Relaxed structures from a DFT study of Si on As's site at the intrinsic stacking fault on (111) in InAs (F-43m)

They can include metastable forms, forms that only their symmetry keeps from distorting, and reference structures, such as a clean host or a free molecule. Many lattices were held, and may come from another functional. Learned potentials proposed many of the starting structures, and made any amorphous part.

A periodic cell with the fault and a point defect at one site (95 As, 96 In and 1 Si atoms, charge -1), relaxed in r2SCAN:
192
Lattice="13.0058 -7.5089 0 0 15.0178 0 0 0 28.3332" pbc="T T T"
As 6.501 -3.753 2.646
As 10.839 -3.755 2.646
As 0.001 0 2.648
As 4.337 0 2.646
As 8.672 0 2.649
As 2.169 3.754 2.646
As 6.507 3.756 2.646
As 10.84 3.754 2.646
As 0.001 7.505 2.646
As 4.336 7.509 2.649
As 8.672 7.509 2.646
As 2.168 11.263 2.646
In 8.669 -5.004 3.531
In 2.17 -1.252 3.536
In 6.503 -1.251 3.538
In 10.839 -1.253 3.538
In 0.001 2.504 3.536
In 4.34 2.505 3.531
In 8.673 2.503 3.538
In 2.169 6.256 3.538
In 6.505 6.258 3.538
In 10.839 6.257 3.536
In 0.001 10.008 3.531
In 4.335 10.012 3.538
As 8.669 -5.004 6.18
As 2.168 -1.251 6.185
As 6.503 -1.251 6.19
As 10.841 -1.254 6.19
As 0.002 2.501 6.185
As 4.342 2.505 6.18
As 8.675 2.505 6.19
As 2.169 6.255 6.19
As 6.508 6.258 6.19
As 10.842 6.258 6.185
As 0.002 10.007 6.18
As 4.336 10.014 6.19
In 10.835 -6.254 7.074
In 4.333 -2.5 7.083
In 8.671 -2.504 7.077
In 2.176 1.255 7.074
In 6.506 1.254 7.078
In 10.842 1.25 7.077
In 0.002 5.001 7.083
In 4.34 5.005 7.078
In 8.678 5.009 7.083
In 2.169 8.759 7.077
In 6.505 8.762 7.077
In 0.003 12.508 7.074
As 10.852 -6.264 9.711
As 4.33 -2.498 9.733
As 8.674 -2.505 9.727
As 2.158 1.245 9.711
As 6.503 1.252 9.727
As 10.842 1.253 9.727
As 0.002 4.997 9.733
As 4.337 5.004 9.727
As 8.681 5.01 9.733
As 2.168 8.763 9.727
As 6.507 8.761 9.727
As 0.002 12.529 9.711
In 6.5 -3.751 10.616
In 10.837 -3.77 10.624
In 4.326 0.011 10.624
In 8.673 0 10.613
In 2.174 3.738 10.624
In 6.511 3.758 10.616
In 10.857 3.759 10.624
In 0.002 7.503 10.616
In 4.337 7.509 10.613
In 8.685 7.52 10.624
In 2.154 11.269 10.624
In 0.002 0.001 10.694
As 6.499 -3.752 13.278
As 10.824 -3.764 13.284
Si 0.001 0 13.273
As 4.336 0.017 13.284
As 8.672 -0.001 13.273
As 2.184 3.746 13.284
As 10.854 3.745 13.284
As 6.508 3.757 13.278
As 0.001 7.503 13.278
As 4.336 7.509 13.273
As 8.671 7.526 13.284
As 2.153 11.254 13.284
In 10.907 -6.298 14.134
In 4.321 -2.495 14.139
In 2.099 1.211 14.134
In 0 4.989 14.139
In 8.685 5.014 14.139
In 0 12.594 14.133
In 8.671 -2.502 14.153
In 6.505 1.249 14.153
In 10.836 1.25 14.154
In 4.335 5.008 14.153
In 2.17 8.759 14.153
In 6.501 8.759 14.154
As 10.831 -6.254 16.817
As 4.331 -2.501 16.813
As 8.671 -2.503 16.822
As 2.174 1.255 16.817
As 6.503 1.251 16.822
As 10.838 1.251 16.822
As 0 5.001 16.813
As 4.335 5.006 16.822
As 8.675 5.008 16.813
As 2.168 8.76 16.821
As 6.503 8.76 16.822
As 0 12.507 16.817
In 6.498 -3.751 17.694
In 10.839 -3.762 17.699
In 0 0 17.686
In 4.329 0.003 17.699
In 8.671 0 17.699
In 2.167 3.747 17.7
In 6.508 3.758 17.694
In 10.845 3.759 17.699
In 0 7.503 17.694
In 4.335 7.509 17.699
In 8.677 7.512 17.699
In 2.162 11.268 17.699
As 6.502 -3.755 20.356
As 10.838 -3.752 20.36
As 4.335 -0.003 20.36
As 8.669 -0.001 20.359
As 13.004 0 20.356
As 2.165 3.757 20.36
As 6.5 3.753 20.356
As 10.833 3.754 20.36
As 4.334 7.508 20.359
As 8.667 7.506 20.36
As 13.004 7.508 20.353
As 2.169 11.263 20.36
In 8.671 -5.007 21.237
In 13.004 -5.01 21.239
In 2.163 -1.25 21.239
In 6.502 -1.253 21.241
In 10.838 -1.251 21.241
In 4.332 2.501 21.237
In 8.668 2.503 21.241
In 2.165 6.258 21.241
In 6.501 6.256 21.241
In 10.839 6.259 21.239
In -0.001 10.014 21.237
In 4.335 10.012 21.241
As 13.004 -5.007 23.899
As 6.502 -1.253 23.9
As 10.837 -1.251 23.9
As 4.334 2.502 23.898
As 8.668 2.502 23.9
As 13.004 2.502 23.897
As 2.166 6.258 23.9
As 6.501 6.256 23.9
As 10.837 6.257 23.899
As 4.335 10.011 23.9
As 8.669 10.011 23.898
As 2.166 13.766 23.899
In 10.837 -6.258 24.783
In 4.333 -2.503 24.782
In 8.67 -2.504 24.784
In 2.167 1.251 24.783
In 6.501 1.25 24.784
In 10.837 1.252 24.784
In -0.001 5.004 24.783
In 4.333 5.005 24.784
In 8.67 5.006 24.783
In 2.167 8.761 24.784
In 6.502 8.759 24.784
In -0.001 12.514 24.783
As 10.838 -6.258 27.44
As 4.334 -2.503 27.438
As 8.67 -2.503 27.44
As 2.167 1.251 27.44
As 6.503 1.251 27.44
As 10.838 1.25 27.44
As 0 5.004 27.438
As 4.335 5.005 27.44
As 8.671 5.006 27.438
As 2.167 8.759 27.44
As 6.502 8.76 27.44
As 0 12.514 27.44
In 6.501 -3.754 28.326
In 10.838 -3.755 28.326
In 0 -0.001 28.327
In 4.335 -0.001 28.326
In 8.671 0 28.328
In 2.168 3.754 28.326
In 6.504 3.755 28.326
In 10.838 3.754 28.326
In 0 7.507 28.326
In 4.335 7.508 28.328
In 8.67 7.508 28.326
In 2.168 11.263 28.326

A periodic cell with the fault and a point defect at one site (95 As, 96 In and 1 Si atoms, charge -1), relaxed in r2SCAN:
192
Lattice="13.0058 -7.5089 0 0 15.0178 0 0 0 28.3332" pbc="T T T"
As 6.503 -3.754 2.645
As 10.839 -3.754 2.647
As 0 0 2.647
As 4.336 0 2.646
As 8.671 0.001 2.644
As 2.168 3.755 2.646
As 6.503 3.754 2.648
As 10.839 3.755 2.643
As 0 7.509 2.645
As 4.336 7.508 2.644
As 8.671 7.51 2.643
As 2.168 11.264 2.647
In 8.67 -5.005 3.531
In 2.168 -1.251 3.533
In 6.504 -1.251 3.532
In 10.838 -1.251 3.532
In 0.001 2.503 3.533
In 4.335 2.503 3.533
In 8.672 2.504 3.531
In 2.168 6.258 3.532
In 6.505 6.259 3.531
In 10.838 6.257 3.532
In 0 10.011 3.531
In 4.336 10.011 3.532
As 8.669 -5.005 6.185
As 2.168 -1.25 6.186
As 6.503 -1.251 6.186
As 10.837 -1.25 6.185
As 0.001 2.503 6.186
As 4.335 2.503 6.186
As 8.673 2.504 6.185
As 2.168 6.258 6.186
As 6.505 6.259 6.185
As 10.839 6.258 6.186
As 0 10.01 6.185
As 4.336 10.01 6.185
In 10.837 -6.255 7.072
In 8.671 -2.502 7.076
In 13.004 -2.503 7.072
In 2.168 1.252 7.079
In 6.505 1.254 7.072
In 10.838 1.252 7.076
In 4.338 5.007 7.072
In 8.672 5.007 7.076
In 2.168 8.761 7.076
In 6.503 8.761 7.076
In 0.001 12.513 7.072
In 4.335 12.513 7.072
As 10.836 -6.255 9.721
As 8.672 -2.503 9.728
As 13.003 -2.502 9.721
As 2.168 1.252 9.725
As 6.505 1.254 9.721
As 10.838 1.252 9.727
As 4.338 5.007 9.721
As 8.67 5.006 9.727
As 2.168 8.762 9.728
As 6.503 8.761 9.727
As 0.001 12.512 9.721
As 4.335 12.513 9.721
In 6.502 -3.753 10.621
In 10.84 -3.755 10.625
In 4.34 -0.002 10.616
In 8.67 0.001 10.621
In 2.168 3.76 10.616
In 6.502 3.754 10.625
In 10.839 3.756 10.621
In 0.001 7.508 10.621
In 4.336 7.508 10.621
In 8.672 7.51 10.621
In 13.002 7.507 10.616
In 2.168 11.266 10.625
As 6.501 -3.753 13.278
As 10.846 -3.759 13.283
As 0.012 0.007 13.261
As 4.322 0.007 13.261
As 8.668 0 13.278
As 2.167 3.74 13.261
As 6.495 3.75 13.283
As 10.839 3.756 13.278
As 0 7.507 13.279
As 4.334 7.507 13.278
As 8.672 7.509 13.278
As 2.167 11.273 13.283
In 4.338 -2.486 14.174
In 8.675 -2.507 14.165
In 6.489 1.24 14.174
In 2.166 1.251 14.246
In 10.837 1.251 14.165
In 0.016 5 14.174
In 4.318 5 14.174
In 8.665 5.003 14.164
In 13.001 5.022 14.174
In 10.85 8.749 14.174
In 2.167 8.766 14.165
In 6.502 8.76 14.165
As 4.35 -2.493 16.834
As 8.676 -2.506 16.826
As 6.503 1.234 16.834
Si 2.167 1.251 16.826
As 10.838 1.251 16.825
As 0.016 5.014 16.834
As 4.321 5.015 16.834
As 8.666 5.003 16.826
As 12.991 5.015 16.834
As 10.838 8.743 16.834
As 2.168 8.767 16.826
As 6.503 8.761 16.825
In 6.504 -3.755 17.699
In 10.853 -3.762 17.684
In 0.068 0.039 17.681
In 4.268 0.041 17.68
In 8.672 0 17.699
In 2.169 3.676 17.679
In 6.49 3.747 17.685
In 10.838 3.753 17.698
In 0 7.51 17.699
In 4.336 7.51 17.699
In 8.67 7.509 17.698
In 2.168 11.28 17.684
As 10.846 -3.76 20.35
As 2.167 11.273 20.35
As 6.507 -3.755 20.36
As 4.347 -0.008 20.354
As 8.672 -0.005 20.359
As 6.494 3.749 20.351
As 2.167 3.768 20.354
As 10.833 3.754 20.359
As 0.002 7.512 20.36
As 4.332 7.512 20.359
As 8.668 7.504 20.359
As 12.992 7.501 20.355
In 8.677 -5.007 21.232
In 6.501 -1.251 21.245
In 10.842 -1.257 21.232
In 2.168 -1.236 21.231
In 0.014 2.495 21.231
In 4.321 2.494 21.232
In 8.664 2.502 21.232
In 2.168 6.255 21.245
In 6.499 6.252 21.232
In 10.839 6.257 21.245
In 0.003 10.018 21.232
In 4.332 10.017 21.232
As 8.673 -5.007 23.894
As 2.168 -1.252 23.895
As 6.508 -1.255 23.905
As 10.841 -1.253 23.894
As 0 2.502 23.896
As 4.335 2.503 23.896
As 8.668 2.501 23.894
As 2.168 6.263 23.905
As 6.501 6.255 23.894
As 10.833 6.254 23.905
As 0 10.014 23.894
As 4.335 10.014 23.894
In 10.84 -6.258 24.779
In 4.335 -2.501 24.78
In 8.675 -2.505 24.782
In 2.168 1.251 24.779
In 6.501 1.251 24.779
In 10.838 1.251 24.774
In 0.002 5.004 24.78
In 4.334 5.004 24.78
In 8.666 5.003 24.782
In 2.168 8.765 24.782
In 6.503 8.76 24.774
In 0.001 12.517 24.779
As 10.839 -6.257 27.438
As 4.336 -2.503 27.439
As 8.673 -2.504 27.44
As 2.168 1.251 27.439
As 6.503 1.252 27.439
As 10.839 1.251 27.434
As 0 5.006 27.439
As 4.336 5.006 27.439
As 8.669 5.004 27.44
As 2.168 8.763 27.44
As 6.503 8.761 27.434
As 0.001 12.515 27.438
In 6.504 -3.755 28.321
In 10.84 -3.755 28.325
In 0.001 0 28.323
In 4.336 0 28.323
In 8.672 0 28.32
In 2.168 3.754 28.323
In 6.502 3.754 28.325
In 10.839 3.754 28.32
In 0.001 7.509 28.322
In 4.336 7.509 28.321
In 8.671 7.509 28.32
In 2.168 11.265 28.325

A periodic cell with the fault and a point defect at one site (95 As, 96 In and 1 Si atoms, charge -1), relaxed in r2SCAN:
192
Lattice="13.0058 -7.5089 0 0 15.0178 0 0 0 28.3332" pbc="T T T"
In 6.502 -3.753 0
In 0 0 -0.001
In 4.336 0 -0.003
In 8.67 0.001 -0.001
In 2.168 3.755 -0.003
In 10.84 3.756 -0.002
In 0.001 7.508 0
In 4.336 7.508 -0.001
In 8.673 7.51 -0.002
As 10.834 -3.752 2.641
As 0.002 0.001 2.648
As 4.334 0.001 2.647
As 2.168 3.753 2.647
As 6.508 3.757 2.641
As 2.168 11.259 2.641
As 6.501 -3.753 2.652
As 8.668 0.001 2.65
As 10.841 3.757 2.65
As 0.001 7.507 2.652
As 4.335 7.506 2.65
As 8.674 7.51 2.65
In 8.671 -5.003 3.539
In 13.001 -5.002 3.537
In 10.836 -1.252 3.539
In 6.499 -1.249 3.544
In 4.342 2.507 3.537
In 8.672 2.506 3.539
In 2.168 6.253 3.544
In 6.506 6.257 3.538
In 10.843 6.26 3.544
In 0.002 10.011 3.539
In 4.334 10.01 3.539
In 2.169 13.76 3.537
As 8.672 -5.004 6.189
As 10.839 -1.253 6.189
As 2.168 -1.238 6.176
As 6.495 -1.246 6.195
As 0.012 2.497 6.177
As 4.323 2.496 6.176
As 8.669 2.504 6.189
As 2.168 6.247 6.195
As 6.503 6.255 6.189
As 10.848 6.263 6.195
As 0.002 10.013 6.189
As 4.334 10.013 6.189
In 10.85 -6.245 7.082
In 8.664 -2.498 7.073
In 13.002 -2.518 7.082
In 6.492 1.264 7.082
In 10.838 1.252 7.07
In 4.341 4.99 7.082
In 8.679 5.011 7.073
In 2.168 8.753 7.073
In 6.503 8.76 7.07
In 0.017 12.519 7.082
In 4.32 12.519 7.082
In 2.168 1.252 7.155
As 4.348 -2.495 9.734
As 8.675 -2.506 9.727
As 6.504 1.237 9.734
Si 2.167 1.251 9.725
As 10.839 1.251 9.722
As 0.013 5.013 9.734
As 4.323 5.014 9.734
As 8.667 5.004 9.726
As 12.993 5.013 9.733
As 10.838 8.746 9.733
As 2.168 8.765 9.727
As 6.503 8.761 9.722
In 6.503 -3.756 10.603
In 10.851 -3.761 10.593
In 0.067 0.039 10.58
In 4.269 0.04 10.58
In 8.673 0.001 10.603
In 2.169 3.677 10.58
In 6.492 3.748 10.593
In 10.839 3.752 10.602
In -0.001 7.509 10.604
In 4.338 7.51 10.603
In 8.669 7.511 10.602
In 2.168 11.278 10.593
As 6.502 -3.755 13.272
As 10.842 -3.757 13.266
As 4.342 -0.004 13.264
As 8.669 0 13.271
As 2.167 3.762 13.264
As 6.499 3.752 13.266
As 10.838 3.754 13.271
As -0.001 7.508 13.272
As 4.335 7.508 13.271
As 8.67 7.509 13.271
As 12.998 7.504 13.265
As 2.167 11.267 13.266
In 8.674 -2.506 14.149
In 2.167 1.251 14.138
In 8.666 5.003 14.149
In 2.167 8.765 14.149
In 10.844 -6.262 14.154
In 4.334 -2.495 14.154
In 6.495 1.247 14.155
In 10.837 1.251 14.153
In 0.006 5.001 14.155
In 4.327 5.001 14.155
In 6.502 8.759 14.153
In -0.001 12.522 14.154
As 10.837 -6.256 16.823
As 8.671 -2.503 16.819
As 13.004 -2.503 16.823
As 2.168 1.251 16.813
As 6.504 1.253 16.823
As 10.838 1.252 16.821
As 4.337 5.006 16.823
As 8.671 5.006 16.819
As 2.168 8.76 16.819
As 6.503 8.76 16.821
As 0.001 12.513 16.823
As 4.334 12.513 16.823
In 6.503 -3.754 17.701
In 10.837 -3.754 17.704
In 0.003 0.002 17.698
In 4.333 0.002 17.698
In 8.67 0 17.701
In 2.168 3.751 17.698
In 6.504 3.755 17.704
In 10.839 3.755 17.701
In 0.001 7.509 17.701
In 4.335 7.509 17.701
In 8.671 7.509 17.701
In 2.168 11.262 17.704
As 6.503 -3.755 20.36
As 10.838 -3.754 20.362
As 0 0 20.358
As 4.335 0 20.357
As 8.671 -0.001 20.36
As 2.168 3.754 20.357
As 6.503 3.754 20.362
As 10.838 3.754 20.36
As 0 7.509 20.36
As 4.335 7.509 20.36
As 8.67 7.508 20.36
As 2.168 11.263 20.362
In 8.671 -5.006 21.245
In 2.168 -1.251 21.244
In 6.502 -1.251 21.242
In 10.839 -1.251 21.245
In 0.001 2.503 21.244
In 4.334 2.502 21.244
In 8.671 2.502 21.245
In 2.168 6.256 21.242
In 6.503 6.258 21.245
In 10.839 6.258 21.242
In 0 10.012 21.245
In 4.336 10.012 21.245
As 8.67 -5.006 23.901
As 2.168 -1.251 23.9
As 6.502 -1.251 23.898
As 10.838 -1.251 23.901
As 0 2.503 23.9
As 4.335 2.503 23.9
As 8.671 2.503 23.901
As 2.168 6.256 23.898
As 6.503 6.258 23.901
As 10.84 6.258 23.899
As 0 10.011 23.901
As 4.336 10.012 23.901
In 10.838 -6.257 24.787
In 4.335 -2.503 24.787
In 8.67 -2.502 24.786
In 2.168 1.252 24.789
In 6.503 1.251 24.787
In 10.838 1.252 24.79
In 0 5.006 24.787
In 4.335 5.006 24.787
In 8.673 5.007 24.786
In 2.168 8.759 24.786
In 6.503 8.76 24.79
In 0 12.515 24.787
As 10.839 -6.257 27.44
As 4.335 -2.503 27.44
As 8.667 -2.501 27.439
As 2.168 1.252 27.442
As 6.503 1.252 27.44
As 10.839 1.252 27.444
As 0 5.006 27.44
As 4.336 5.006 27.44
As 8.674 5.008 27.439
As 2.168 8.756 27.439
As 6.503 8.761 27.444
As 0.001 12.515 27.44
In 10.835 -3.752 28.325
In 6.507 3.757 28.325
In 2.168 11.26 28.325

A periodic cell with the fault and a point defect at one site (95 As, 96 In and 1 Si atoms, charge -1), relaxed in r2SCAN:
192
Lattice="13.0058 -7.5089 0 0 15.0178 0 0 0 28.3332" pbc="T T T"
In 10.834 -3.769 0.004
In 4.324 0.012 0.004
In 2.172 3.74 0.003
In 10.853 3.759 0.003
In 8.681 7.521 0.003
In 2.152 11.268 0.004
In 0 0.001 0.074
As 6.508 -3.756 2.649
Si 0 0.001 2.646
As 8.671 0.001 2.646
As 6.499 3.753 2.649
As 0 7.515 2.649
As 4.335 7.51 2.646
As 10.851 -3.747 2.656
As 4.335 -0.014 2.656
As 2.155 3.763 2.656
As 10.825 3.763 2.656
As 8.67 7.495 2.656
As 2.18 11.272 2.656
In 8.684 -5.012 3.511
In 10.837 -1.25 3.521
In 2.1 -1.21 3.498
In 6.504 -1.25 3.521
In 0.001 2.426 3.498
In 4.323 2.497 3.511
In 8.671 2.503 3.521
In 2.169 6.259 3.521
In 6.502 6.26 3.521
In 10.906 6.298 3.498
In 0 10.027 3.511
In 4.335 10.013 3.521
As 8.679 -5.009 6.176
As 2.181 -1.258 6.174
As 6.505 -1.254 6.183
As 10.841 -1.247 6.182
As 0 2.518 6.174
As 4.328 2.499 6.176
As 8.667 2.504 6.182
As 2.166 6.262 6.182
As 6.502 6.255 6.182
As 10.826 6.251 6.174
As 0 10.022 6.176
As 4.34 10.013 6.182
In 10.853 -6.265 7.053
In 4.334 -2.501 7.067
In 8.675 -2.506 7.056
In 2.154 1.244 7.054
In 6.498 1.252 7.056
In 10.841 1.258 7.056
In 0.001 5.004 7.067
In 4.332 5.003 7.056
In 8.674 5.008 7.067
In 2.166 8.767 7.056
In 6.509 8.76 7.056
In 0.001 12.533 7.053
As 10.839 -6.257 9.717
As 4.34 -2.505 9.726
As 8.673 -2.504 9.717
As 2.168 1.252 9.717
As 6.501 1.251 9.717
As 10.839 1.254 9.717
As 0 5.012 9.726
As 4.334 5.005 9.717
As 8.667 5.004 9.726
As 2.168 8.763 9.717
As 6.505 8.76 9.717
As 0.001 12.516 9.717
In 6.507 -3.756 10.609
In 10.84 -3.755 10.606
In 0.001 0.001 10.606
In 4.334 0.001 10.606
In 8.671 0.001 10.602
In 2.167 3.754 10.606
In 6.5 3.753 10.609
In 10.84 3.757 10.606
In 0.001 7.514 10.609
In 4.336 7.51 10.602
In 8.674 7.509 10.606
In 2.168 11.266 10.606
As 6.504 -3.755 13.275
As 10.838 -3.754 13.272
As 0 0 13.273
As 4.335 0.001 13.272
As 8.671 0 13.269
As 2.168 3.755 13.272
As 6.502 3.754 13.275
As 10.839 3.755 13.272
As 0 7.511 13.275
As 4.335 7.509 13.269
As 8.671 7.51 13.272
As 2.167 11.263 13.272
In 10.838 -6.257 14.161
In 4.335 -2.503 14.159
In 8.671 -2.502 14.161
In 2.167 1.252 14.161
In 6.503 1.25 14.161
In 10.836 1.252 14.161
In 0 5.006 14.159
In 4.334 5.007 14.161
In 8.671 5.006 14.158
In 2.169 8.761 14.161
In 6.502 8.759 14.161
In 0 12.515 14.161
As 10.838 -6.257 16.824
As 4.335 -2.502 16.822
As 8.671 -2.501 16.824
As 2.168 1.252 16.824
As 6.504 1.252 16.824
As 10.838 1.252 16.824
As 0 5.006 16.822
As 4.335 5.008 16.824
As 8.671 5.007 16.822
As 2.168 8.761 16.824
As 6.502 8.761 16.824
As 0 12.516 16.824
In 6.502 -3.753 17.708
In 10.839 -3.753 17.709
In 0.001 0.001 17.711
In 4.336 0.001 17.709
In 8.671 0.001 17.712
In 2.168 3.756 17.709
In 6.505 3.756 17.708
In 10.838 3.755 17.709
In 0 7.508 17.708
In 4.336 7.51 17.712
In 8.671 7.51 17.709
In 2.168 11.264 17.709
As 6.499 -3.752 20.361
As 10.837 -3.754 20.361
As 0 0.001 20.364
As 4.335 0.001 20.362
As 8.67 0.001 20.366
As 2.168 3.755 20.361
As 6.505 3.757 20.361
As 10.838 3.755 20.361
As 0 7.506 20.36
As 4.335 7.51 20.366
As 8.67 7.51 20.361
As 2.167 11.264 20.362
In 8.668 -5.003 21.247
In 4.338 2.505 21.247
In 0 10.009 21.247
In 2.168 -1.251 21.252
In 10.838 -1.252 21.253
In 6.502 -1.25 21.253
In 0 2.505 21.252
In 8.672 2.505 21.253
In 2.167 6.257 21.253
In 6.504 6.259 21.253
In 10.837 6.258 21.252
In 4.334 10.014 21.253
As 8.666 -5.002 23.896
As 10.838 -1.253 23.905
As 2.165 -1.25 23.902
As 6.5 -1.25 23.905
As -0.001 2.502 23.902
As 4.339 2.506 23.896
As 8.672 2.506 23.905
As 2.167 6.256 23.905
As 6.505 6.259 23.905
As 10.84 6.259 23.902
As -0.001 10.008 23.896
As 4.332 10.014 23.905
In 10.832 -6.253 24.792
In 4.331 -2.5 24.799
In 8.668 -2.502 24.794
In 2.173 1.256 24.792
In 6.503 1.255 24.794
In 10.839 1.251 24.793
In 0 5.002 24.798
In 4.338 5.006 24.794
In 8.675 5.009 24.798
In 2.166 8.76 24.794
In 6.502 8.764 24.794
In 0 12.509 24.792
As 10.849 -6.263 27.431
As 4.326 -2.497 27.449
As 8.67 -2.504 27.444
As 2.156 1.246 27.431
As 6.501 1.253 27.444
As 10.839 1.253 27.444
As -0.001 4.997 27.449
As 4.335 5.005 27.444
As 8.678 5.012 27.449
As 2.166 8.762 27.444
As 6.504 8.762 27.444
As -0.001 12.529 27.431
In 6.496 -3.75 28.328
In 8.67 0.001 28.326
In 6.509 3.759 28.328
In 0 7.502 28.328
In 4.335 7.51 28.326

A periodic cell with the fault and a point defect at one site (95 As, 96 In and 1 Si atoms, charge -1), relaxed in r2SCAN:
192
Lattice="13.0058 -7.5089 0 0 15.0178 0 0 0 28.3332" pbc="T T T"
As 6.508 -3.753 2.643
As 10.847 -3.758 2.637
As 4.349 -0.007 2.635
As 8.673 -0.003 2.643
As 2.168 3.77 2.635
As 6.495 3.75 2.637
As 10.835 3.755 2.643
As 0.003 7.513 2.643
As 4.333 7.513 2.643
As 8.67 7.506 2.643
As 12.994 7.502 2.635
As 2.169 11.273 2.637
In 8.677 -5.006 3.517
In 10.843 -1.255 3.517
In 2.169 -1.234 3.514
In 6.502 -1.249 3.529
In 0.016 2.496 3.514
In 4.321 2.495 3.514
In 8.666 2.503 3.517
In 2.169 6.256 3.529
In 6.501 6.254 3.517
In 10.841 6.259 3.528
In 0.003 10.018 3.517
In 4.334 10.018 3.517
As 8.673 -5.006 6.179
As 2.168 -1.25 6.178
As 6.508 -1.254 6.189
As 10.841 -1.252 6.179
As 0.001 2.503 6.178
As 4.335 2.503 6.179
As 8.669 2.503 6.179
As 2.168 6.264 6.189
As 6.501 6.257 6.179
As 10.834 6.255 6.188
As 0 10.015 6.179
As 4.336 10.015 6.179
In 10.841 -6.257 7.063
In 4.335 -2.5 7.063
In 8.676 -2.504 7.066
In 2.168 1.252 7.063
In 6.501 1.252 7.063
In 10.839 1.252 7.059
In 0.002 5.004 7.063
In 4.334 5.005 7.063
In 8.667 5.004 7.066
In 2.169 8.766 7.066
In 6.504 8.761 7.059
In 0.002 12.518 7.063
As 10.838 -6.257 9.721
As 4.335 -2.503 9.721
As 8.672 -2.504 9.723
As 2.168 1.252 9.721
As 6.503 1.252 9.721
As 10.838 1.252 9.717
As 0 5.006 9.721
As 4.335 5.006 9.721
As 8.669 5.005 9.723
As 2.167 8.763 9.723
As 6.503 8.76 9.717
As 0 12.515 9.721
In 6.503 -3.755 10.609
In 10.84 -3.755 10.613
In 0 0 10.611
In 4.335 0 10.61
In 8.671 0.001 10.609
In 2.168 3.755 10.61
In 6.502 3.754 10.613
In 10.839 3.754 10.609
In 0 7.509 10.609
In 4.336 7.509 10.609
In 8.67 7.51 10.609
In 2.168 11.265 10.613
As 10.838 -3.755 13.275
As 0 0 13.274
As 4.335 0 13.274
As 8.671 0.001 13.272
As 13.004 0 13.273
As 2.167 3.754 13.274
As 6.503 3.754 13.276
As 10.838 3.753 13.272
As 4.336 7.509 13.272
As 8.669 7.51 13.272
As 2.167 11.263 13.275
As 6.502 11.262 13.273
In 4.335 -2.503 14.164
In 8.668 -2.502 14.163
In 2.167 1.251 14.166
In 6.502 1.25 14.164
In 10.837 1.251 14.166
In -0.001 5.006 14.164
In 4.334 5.006 14.164
In 8.671 5.007 14.163
In 13.004 5.005 14.164
In 2.167 8.758 14.163
In 6.502 8.76 14.166
In 10.837 8.76 14.164
As 10.838 -6.257 16.824
As 4.335 -2.503 16.824
As 8.667 -2.501 16.823
As 2.168 1.252 16.826
As 6.503 1.252 16.825
As 10.838 1.252 16.827
As 0 5.006 16.824
As 4.336 5.006 16.825
As 8.674 5.008 16.823
As 2.168 8.757 16.823
As 6.503 8.76 16.827
As 0 12.515 16.824
In 6.502 -3.754 17.715
In 10.835 -3.752 17.708
In 0 0 17.714
In 4.336 0 17.714
In 8.67 0.001 17.715
In 2.168 3.755 17.714
In 6.506 3.757 17.708
In 10.84 3.755 17.715
In 0 7.508 17.715
In 4.336 7.508 17.715
In 8.672 7.51 17.715
In 2.168 11.26 17.708
As 6.501 -3.753 20.366
As 10.834 -3.752 20.357
As 0.001 0.001 20.363
As 4.333 0.001 20.363
As 8.668 0.001 20.366
As 2.167 3.753 20.363
As 6.507 3.757 20.357
As 10.84 3.756 20.366
As 0 7.507 20.366
As 4.335 7.506 20.366
As 8.673 7.51 20.366
As 2.167 11.259 20.357
In 8.67 -5.003 21.254
In 13 -5.002 21.252
In 10.836 -1.252 21.254
In 6.499 -1.249 21.259
In 4.341 2.506 21.253
In 8.671 2.506 21.254
In 2.168 6.253 21.259
In 6.505 6.257 21.254
In 10.842 6.26 21.259
In 0.002 10.011 21.254
In 4.334 10.011 21.254
In 2.168 13.76 21.252
As 8.672 -5.005 23.905
As 10.839 -1.253 23.905
As 2.168 -1.238 23.892
As 6.495 -1.246 23.91
As 0.011 2.497 23.892
As 4.323 2.496 23.892
As 8.669 2.504 23.905
As 2.168 6.248 23.909
As 6.503 6.256 23.905
As 10.847 6.263 23.91
As 0.002 10.013 23.905
As 4.334 10.014 23.905
In 10.849 -6.245 24.798
In 8.665 -2.498 24.788
In 13.002 -2.518 24.798
In 6.492 1.263 24.798
In 10.838 1.252 24.787
In 4.34 4.991 24.797
In 8.678 5.011 24.788
In 2.168 8.754 24.788
In 6.503 8.761 24.787
In 0.016 12.519 24.798
In 4.32 12.52 24.798
In 2.167 1.251 24.869
As 8.676 -2.505 27.442
Si 2.167 1.252 27.441
As 10.839 1.251 27.44
As 8.667 5.004 27.442
As 2.168 8.766 27.442
As 6.503 8.761 27.44
As 4.348 -2.494 27.45
As 6.504 1.237 27.45
As 0.014 5.013 27.45
As 4.323 5.014 27.45
As 12.994 5.013 27.45
As 10.839 8.746 27.45
In 6.503 -3.754 28.315
In 10.851 -3.761 28.305
In 0.068 0.039 28.292
In 4.269 0.041 28.292
In 8.672 0.001 28.315
In 2.169 3.677 28.292
In 6.491 3.748 28.305
In 10.839 3.754 28.314
In 0 7.509 28.315
In 4.337 7.51 28.315
In 8.67 7.511 28.314
In 2.169 11.278 28.305
